Relaxed structures: amorphous Sn65In29W6 oxide

A learned potential made each cell by melting and quenching, and DFT then relaxed it at 0 K.

A cell of the glass, with its volume free (In10O65Sn22W2), relaxed in r2SCAN+rVV10:
99
Lattice="10.8336 0 0 0 10.8336 0 0 0 10.8336" pbc="T T T"
O 7.356 6.467 0.014
O 5.444 8.367 0.145
O 10.593 3.468 0.261
O 4.667 5.503 0.439
O 7.147 0.426 0.478
O 7.243 3.242 0.541
O 2.613 8.684 0.516
Sn 0.901 10.007 0.558
Sn 9.161 7.3 0.802
Sn 8.939 10.796 1.155
O 2.295 2.485 1.297
O 10.12 9.081 1.417
Sn 5.605 3.871 1.549
Sn 2.88 5.73 1.688
In 6.085 7.074 1.751
O 4.279 10.2 1.874
O 10.528 0.931 2.001
O 7.803 8.231 2.023
Sn 0.269 2.964 2.086
O 9.544 6.026 2.396
O 1.619 7.273 2.393
In 6.028 0.171 2.541
O 5.261 2.086 2.52
O 6.743 5.199 2.549
O 4.181 7.109 2.525
O 1.609 10.163 2.539
O 1.239 4.742 2.594
Sn 3.018 8.735 2.584
O 3.969 4.361 2.706
O 8.023 0.043 2.958
O 9.283 3.182 3.132
In 3.279 2.462 3.182
Sn 0.34 6.348 3.619
O 1.258 2.164 3.748
O 6.029 9.018 3.732
Sn 8.32 4.936 3.802
Sn 0.614 0.298 4.002
In 8.295 8.943 4.023
O 10.233 8.141 4.21
O 3.551 9.067 4.467
In 8.488 1.771 4.58
O 7.794 6.705 4.75
O 9.719 0.04 4.864
O 10.117 5.177 4.926
O 7.327 3.659 5.023
O 1.606 6.799 5.12
O 6.837 0.761 5.305
O 3.676 2.113 5.25
W 5.092 8.705 5.316
O 1.593 10.235 5.494
O 4.713 7.046 5.818
In 0.535 8.468 5.904
O 7.124 8.897 6.02
O 1.8 4.289 6.139
O 9.399 2.687 6.426
O 1.214 1.919 6.53
O 4.74 10.011 6.554
W 2.8 2.712 6.681
In 2.854 6.13 6.656
Sn 8.082 7.031 6.68
Sn 10.654 4.532 6.76
In 7.324 3.471 7.105
Sn 6.749 10.764 7.095
O 9.68 8.17 7.215
O 4.012 4.115 7.317
O 8.799 5.234 7.385
O 1.975 8.21 7.356
In 2.553 10.373 7.437
O 8.703 0.072 7.823
O 6.252 1.742 7.916
Sn 10.049 1.62 8.03
O 6.627 6.95 7.97
O 0.463 10.806 8.021
O 3.216 1.544 8.126
O 0.919 5.843 8.113
O 0.107 3.383 8.431
O 3.724 6.481 8.605
O 6.449 4.386 8.808
Sn 9.892 9.509 8.756
O 6.346 9.887 8.831
O 3.502 9.216 8.94
O 8.454 2.584 9.096
Sn 4.503 4.766 9.257
Sn 2.213 7.636 9.328
Sn 6.739 8.078 9.534
O 2.552 3.825 9.569
O 0.522 8.6 9.846
Sn 6.594 1.846 9.93
Sn 0.707 4.74 9.866
In 8.238 4.585 10.041
O 8.614 8.61 10.032
O 10.102 0.135 10.323
O 4.794 0.841 10.32
Sn 3.094 2.043 10.318
O 9.859 5.917 10.279
O 2.249 0.259 10.445
O 4.854 3.133 10.484
Sn 4.172 9.876 10.658
O 1.891 6.133 10.765

A cell of the glass, with its volume free (In10O65Sn22W2), relaxed in r2SCAN+rVV10:
99
Lattice="10.8529 0 0 0 10.8529 0 0 0 10.8529" pbc="T T T"
In 4.677 2.11 0.002
O 9.746 1.252 0.109
Sn 0.951 1.418 0.129
In 5.046 6.829 0.077
Sn 0.854 9.082 0.077
In 10.134 5.885 0.222
Sn 2.478 4.559 0.265
O 8.416 7.27 0.255
In 7.705 0.939 0.655
O 8.882 4.2 0.721
O 1.151 3.068 1.129
O 9.859 9.21 1.162
Sn 5.063 10.216 1.247
O 7.143 9.644 1.299
O 1.881 7.951 1.378
O 0.996 10.746 1.409
O 3.703 3.292 1.518
O 4.72 8.309 1.5
O 5.838 1.146 1.643
W 8.247 8.287 1.811
O 1.664 5.436 1.882
O 4.663 5.7 1.862
O 10.303 6.768 2.221
O 3.456 10.723 2.247
O 8.752 1.388 2.527
Sn 8.543 3.375 2.538
O 7.037 7.106 2.463
O 6.711 3.927 2.661
W 1.172 7.147 2.849
In 10.212 10.583 2.812
In 1.373 3.607 3.123
Sn 4.776 4 3.079
Sn 5.078 7.17 3.167
O 10.169 3.999 3.486
O 8.719 8.901 3.518
O 0.653 8.712 3.589
O 3.072 7.217 3.762
Sn 3.323 0.614 4.019
O 2.982 4.386 4.147
O 1.637 1.787 4.249
O 4.472 2.323 4.164
O 5.846 8.402 4.5
O 5.178 5.614 4.589
O 1 6.096 4.557
O 10.516 0.097 4.799
O 8.055 5.85 4.99
O 5.053 0.209 5.12
O 2.838 9.781 5.072
In 10.004 5.26 5.22
O 6.957 2.967 5.389
Sn 3.033 5.943 5.395
In 7.836 8.068 5.539
In 0.775 9.315 5.638
Sn 0.361 1.613 5.934
Sn 4.713 9.256 5.938
O 9.902 7.975 5.998
Sn 5.218 1.991 6.078
O 9.771 3.168 6.062
Sn 6.533 5.02 6.105
O 4.774 3.975 6.558
O 3.921 7.481 6.596
O 1.293 3.234 6.827
O 6.634 9.39 6.78
O 1.284 0.122 6.981
Sn 8.111 2.369 6.957
O 9.452 0.809 7.084
O 6.83 6.736 7.121
O 10.575 5.537 7.223
O 2.527 5.576 7.348
O 1.304 8.109 7.329
O 3.641 1.616 7.399
O 6.488 1.241 7.516
O 7.254 4.05 7.749
In 3.147 3.6 7.804
O 4.274 9.909 7.81
Sn 10.382 7.402 7.937
Sn 10.834 3.855 8.303
Sn 2.847 7.39 8.389
Sn 2.639 0.063 8.482
O 8.802 8.423 8.468
Sn 6.236 10.205 8.587
O 9.101 2.82 8.815
Sn 9.709 0.67 9.041
O 0.642 2.038 9.043
Sn 7.477 7.074 9.031
O 8.997 5.588 9.229
O 0.453 10.399 9.481
O 5.979 8.307 9.56
O 2.607 9.051 9.607
O 7.905 10.804 9.575
O 3.638 3.625 9.78
Sn 7.71 4.082 9.797
O 0.789 4.766 9.921
O 0.284 7.417 9.892
O 6.38 5.608 9.95
O 3.242 6.31 10.063
O 5.193 0.04 10.197
O 2.803 1 10.262
O 6.705 2.557 10.452

A cell of the glass, with its volume free (In10O67Sn23W2), relaxed in r2SCAN+rVV10:
102
Lattice="10.92 0 0 0 10.92 0 0 0 10.92" pbc="T T T"
In 0.038 1.865 0.148
Sn 6.305 3.622 0.145
O 10.79 4.008 0.056
O 5.945 1.651 0.198
In 1.287 8.411 0.525
O 8.019 9.621 0.709
Sn 9.161 4.932 0.759
O 3.657 7.115 0.835
O 2.068 2.169 1.237
O 8.108 3.27 1.231
In 6.602 0.124 1.387
W 3.124 0.703 1.365
O 2.409 4.853 1.387
O 4.815 9.633 1.415
O 5.491 4.483 1.663
Sn 7.478 7.946 1.693
O 2.018 10.286 1.89
O 8.019 6.017 1.993
O 10.679 2.188 2.182
O 1.039 7.519 2.359
O 4.447 1.036 2.473
Sn 1.101 3.758 2.483
O 10.187 4.751 2.595
Sn 2.937 6.348 2.645
O 8.173 0.695 2.705
O 5.841 7.174 2.78
Sn 8.803 2.542 2.951
O 9.054 8.246 3.027
O 6.836 9.524 3.027
Sn 6.3 5.169 3.297
Sn 4.962 8.901 3.402
O 3.219 8.055 3.654
O 4.277 5.063 3.841
In 9.698 6.396 3.835
O 2.012 2.64 3.903
O 7.12 3.297 3.858
O 1.675 5.359 3.904
In 1.226 8.948 3.95
Sn 8.59 10.032 4.025
O 10.55 10.363 4.147
O 9.821 2.299 4.614
O 7.689 5.925 4.616
In 0.72 1.122 4.804
O 2.224 10.558 4.874
Sn 3.573 3.516 4.967
O 5.181 9.81 5.12
O 4.337 1.663 5.187
O 0.067 7.531 5.215
O 7.601 0.268 5.393
O 10.399 5.005 5.41
In 6.472 2.089 5.545
O 5.232 6.998 5.658
Sn 1.283 5.816 5.886
O 8.387 8.709 5.863
O 5.358 3.874 6.05
O 2.642 7.265 6.127
Sn 3.792 10.805 6.13
Sn 9.89 3.359 6.323
O 2.182 4.027 6.321
Sn 7.153 6.858 6.274
O 0.399 1.982 6.681
O 8.031 2.874 6.783
Sn 7.069 10.049 7.004
Sn 10.1 7.991 7.143
W 4.175 7.337 7.162
O 5.557 0.5 7.262
O 8.797 6.39 7.326
O 3.713 9.096 7.411
O 0.341 9.543 7.444
O 6.285 8.28 7.545
O 2.651 0.506 7.639
O 3.745 5.567 7.576
O 0.497 6.443 7.686
O 6.44 5.792 7.942
In 1.937 2.57 8.037
Sn 5.177 4.197 8.035
O 8.209 0.173 8.23
O 4.023 2.55 8.336
O 10.082 3.781 8.336
In 8.478 2.253 8.74
O 8.787 8.437 8.74
Sn 1.513 10.288 8.871
O 6.454 2.786 8.996
Sn 5.121 1.083 9.233
O 4.226 7.213 9.168
O 1.967 4.297 9.286
Sn 0.206 5.283 9.333
Sn 7.778 6.694 9.27
O 0.998 1.262 9.411
O 5.75 10.159 9.735
In 9.044 10.134 9.921
O 4.781 4.56 10.032
O 2.71 9.218 10.105
O 7.699 4.821 10.194
O 9.622 6.409 10.31
O 1.387 6.633 10.305
Sn 3.141 5.643 10.359
O 0.137 9.788 10.388
O 3.553 0.685 10.537
O 9.082 1.288 10.457
Sn 4.683 8.63 10.513
O 6.571 7.501 10.762

A cell of the glass, with its volume free (In10O65Sn22W2), relaxed in r2SCAN+rVV10:
99
Lattice="10.8117 0 0 0 10.8117 0 0 0 10.8117" pbc="T T T"
O 0.133 2.361 0.03
W 8.945 9.106 0.239
Sn 9.925 5.953 0.543
In 7.37 1.345 0.723
O 3.22 1.822 0.722
Sn 1.8 3.338 0.723
O 6.204 5.815 0.889
O 0.883 5.242 1.185
O 8.989 10.771 1.168
O 6.068 2.904 1.267
O 2.277 7.983 1.318
O 10.152 7.887 1.462
O 7.718 8.412 1.539
O 1.066 10.587 1.638
Sn 10.511 1.212 1.723
Sn 7.395 4.383 1.676
Sn 5.846 7.752 1.79
In 3.215 10.785 1.86
O 8.802 2.723 2.147
Sn 2.509 6.136 2.081
O 2.985 4.179 2.192
O 8.837 5.675 2.254
O 1.019 2.515 2.393
O 5.285 9.659 2.506
In 0.905 8.775 2.679
O 4.285 6.765 2.759
O 7.022 1.043 3.004
In 5.248 2.432 3.212
O 3.403 1.609 3.446
O 6.309 4.209 3.51
O 6.638 7.043 3.531
O 9.954 0.754 3.645
In 8.712 7.314 3.609
O 2.64 9.606 3.611
O 1.557 6.848 3.769
Sn 2.136 3.106 3.956
Sn 8.511 2.117 4.089
Sn 6.371 10.229 4.151
Sn 5.221 5.771 4.259
O 8.103 9.282 4.337
O 10.506 8.582 4.441
O 0.293 3.421 4.646
O 3.559 4.499 4.562
O 5.568 1.102 4.996
O 9.764 6.012 5.124
Sn 3.366 8.83 5.238
Sn 9.699 10.264 5.248
O 8.359 3.638 5.382
O 5.364 9.015 5.433
Sn 0.598 7.012 5.619
O 0.816 0.426 5.724
O 8.294 0.85 5.662
O 4.046 6.89 5.682
O 6.408 5.883 5.913
O 2.412 2.647 6.189
Sn 10.2 4.222 6.2
O 3.406 10.666 6.251
O 1.759 8.456 6.373
O 5.174 3.501 6.45
In 3.352 4.57 6.616
O 1.237 5.312 6.745
W 2.099 0.922 6.844
Sn 5.468 1.509 6.919
Sn 6.965 4.276 6.987
Sn 5.618 7.515 7.002
O 7.467 8.228 7.227
O 9.726 10.093 7.255
O 10.355 7.416 7.426
O 10.353 2.78 7.646
O 7.151 2.428 7.661
O 8.777 4.962 7.66
O 6.348 10.709 7.682
In 8.317 0.646 7.937
O 3.872 1.524 8.15
O 3.831 5.733 8.23
Sn 8.573 6.925 8.159
In 0.543 9.125 8.212
O 4.411 8.487 8.29
O 1.474 0.261 8.38
O 6.528 6.071 8.468
In 1.84 5.593 9.009
O 1.632 7.676 9.25
In 5.51 9.87 9.439
Sn 9.72 3.274 9.48
O 5.524 3.768 9.523
O 10.727 5.092 9.586
O 2.563 3.63 9.709
O 8.6 1.627 9.786
Sn 5.167 5.658 9.933
O 7.644 9.589 9.908
Sn 4.311 2.3 9.967
O 8.897 7.233 10.113
O 10.377 9.501 10.052
Sn 3.183 8.172 10.332
O 5.736 0.892 10.359
O 5.242 7.922 10.665
O 3.599 10.061 10.656
O 8.582 4.409 10.769
O 3.339 6.078 10.787

A cell of the glass, with its volume free (In10O65Sn22W2), relaxed in r2SCAN+rVV10:
99
Lattice="10.7926 0 0 0 10.7926 0 0 0 10.7926" pbc="T T T"
O 5.53 2.166 0.13
O 0.737 7.461 0.124
In 3.413 1.902 0.193
Sn 10.075 0.958 0.255
O 7.113 10.166 0.397
In 5.035 9.752 0.47
O 1.284 1.096 0.671
In 10.473 5.726 1.028
Sn 2.504 7.576 1.122
O 7.201 7.177 1.21
O 10.011 10.015 1.276
In 7.034 3.038 1.361
O 3.408 5.789 1.37
O 8.922 1.902 1.522
Sn 5.393 6.141 1.518
Sn 8.366 8.862 1.52
O 3.801 0.199 1.728
O 4.594 8.107 1.875
O 0.563 3.955 2.011
O 8.596 4.509 2.145
O 3.201 2.632 2.316
O 9.565 7.338 2.344
O 1.699 8.95 2.303
Sn 1.696 0.105 2.365
O 5.571 4.244 2.356
O 1.273 6.407 2.618
O 6.301 1.615 2.847
In 2.392 4.508 2.825
Sn 9.921 3.017 2.912
O 7.091 9.433 2.966
O 0.271 1.224 3.328
Sn 4.372 1.344 3.397
O 6.057 6.441 3.54
In 8.199 5.924 3.643
Sn 0.242 7.591 3.855
In 5.332 8.488 3.874
O 2.706 0.372 4.109
Sn 7.321 0.371 4.09
O 8.743 1.989 4.18
Sn 5.318 4.543 4.318
O 9.892 4.284 4.512
O 3.551 5.402 4.488
O 0.667 9.34 4.618
O 5.334 10.586 4.597
O 8.855 10.15 4.827
O 4.48 2.75 4.932
O 9.311 7.153 4.872
O 3.455 8.197 4.857
O 7.142 4.521 5.018
Sn 10.322 0.59 5.098
O 1.628 3.09 5.291
O 1.073 6.349 5.489
O 6.522 8.023 5.624
Sn 2.401 9.818 5.615
O 7.017 1.462 5.795
Sn 8.259 3.105 5.913
Sn 0.39 4.464 6.079
Sn 2.965 6.621 6.199
O 0.861 0.12 6.475
O 9.979 2.127 6.525
Sn 3.155 2.686 6.608
O 3.4 0.463 6.758
In 5.511 0.559 6.83
O 9.276 4.946 6.866
In 9.103 7.167 6.899
O 2.749 4.722 7.083
O 4.769 6.625 7.102
O 2.46 8.476 7.196
W 6.102 7.839 7.343
O 7.852 8.965 7.485
O 4.997 9.337 7.546
O 4.958 2.561 7.607
O 7.668 3.31 7.808
O 7.307 6.455 7.968
O 10.685 7.719 7.951
O 0.436 4.354 8.107
In 0.484 1.211 8.162
O 2.143 2.452 8.332
O 6.755 0.679 8.565
Sn 3.183 9.611 8.716
Sn 9.295 3.999 8.886
Sn 6.268 2.586 9.127
W 2.144 4.605 9.147
O 2.654 6.268 9.054
O 1.31 10.177 9.203
Sn 7.674 9.863 9.258
O 6.231 8.262 9.425
O 9.61 10.59 9.359
O 10.263 2.336 9.592
Sn 10.739 8.713 9.591
O 4.122 0.243 9.733
Sn 7.421 6.622 10.036
O 3.476 3.766 10.06
O 9.191 5.636 10.055
O 7.803 3.318 10.224
O 8.807 8.274 10.251
O 3.456 8.533 10.395
O 0.957 4.705 10.476
O 5.929 5.418 10.527

A cell of the glass, with its volume free (In10O67Sn23W2), relaxed in r2SCAN+rVV10:
102
Lattice="10.9372 0 0 0 10.9372 0 0 0 10.9372" pbc="T T T"
O 8.157 8.75 0.034
O 3.331 10.364 0.275
Sn 9.86 0.368 0.373
O 7.684 3.796 0.395
Sn 6.272 8.225 0.597
In 4.093 5.259 0.855
O 9.528 6.354 1
O 4.459 7.4 1.009
O 7.879 0.499 1.118
Sn 9.526 4.236 1.112
O 2.95 2.82 1.166
Sn 4.186 1.135 1.396
O 9.781 2.265 1.453
O 1.764 8.499 1.482
In 0.989 6.528 1.661
O 0.596 4.37 1.792
O 5.638 9.831 1.753
Sn 3.635 9.098 1.949
O 10.609 10.807 2.172
O 5.416 4.68 2.437
O 6.732 7.253 2.421
O 2.77 5.554 2.51
O 5.789 1.581 2.662
O 3.239 0.001 2.808
Sn 8.722 7.031 2.809
O 8.906 4.905 2.907
Sn 7.17 10.778 2.894
Sn 2.107 3.732 3.116
O 10.697 7.388 3.127
O 8.491 9.075 3.143
Sn 10.191 1.58 3.305
O 1.234 1.949 3.275
Sn 5.312 6.397 3.613
O 3.987 7.992 3.558
O 3.526 2.521 3.844
In 10.655 9.389 3.776
Sn 5.392 3.196 3.942
O 8.428 0.918 4.015
Sn 2.257 0.643 4.613
O 6.401 10.059 4.584
O 8.064 6.521 4.678
O 1.715 9.538 4.667
O 0.008 0.387 4.843
O 9.964 2.965 4.803
O 7.121 3.631 4.839
Sn 8.911 4.664 4.909
O 4.682 4.968 4.906
O 1.725 4.21 5.126
O 2.223 6.871 5.183
O 5.639 7.378 5.371
In 7.511 8.424 5.435
Sn 3.362 8.602 5.384
O 3.924 10.543 5.502
O 10.548 5.798 5.565
O 9.591 8.853 5.578
O 5.298 2.024 5.743
W 1.314 5.636 6.123
Sn 5.821 0.107 6.229
In 9.519 1.228 6.161
O 2.134 1.435 6.52
Sn 6.836 3.121 6.849
In 4.824 6.021 6.807
O 7.557 1.249 6.863
O 8.445 4.359 6.85
O 6.882 9.54 7.121
O 3.978 8.159 7.199
Sn 10.593 8.846 7.231
O 2.897 5.59 7.44
O 1.076 7.564 7.424
In 3.808 2.321 7.475
O 5.128 3.921 7.514
O 10.464 10.751 7.597
O 10.5 2.336 7.678
O 0.623 5.13 7.913
O 4.861 0.502 7.992
O 6.366 6.105 8.241
Sn 1.003 1.077 8.295
In 9.806 4.115 8.407
O 9.103 8.291 8.435
In 4.083 9.586 8.742
O 1.996 10.293 8.758
O 2.335 2.513 8.98
O 7.348 3.282 8.958
Sn 1.891 6.397 9.02
In 7.658 9.829 9.011
O 8.755 5.631 9.427
O 8.517 0.734 9.679
W 6.797 5.103 9.654
O 2.909 7.987 9.735
O 5.826 9.153 9.794
O 5.202 4.493 10.24
Sn 9.447 7.399 10.209
O 10.616 3.929 10.339
O 0.508 7.125 10.349
O 0.581 1.26 10.415
O 2.363 5.085 10.525
Sn 1.601 9.326 10.544
O 10.568 9.575 10.503
O 5.281 1.556 10.729
Sn 7.187 1.949 10.691
Sn 1.505 3.18 10.702
O 6.88 6.388 10.909
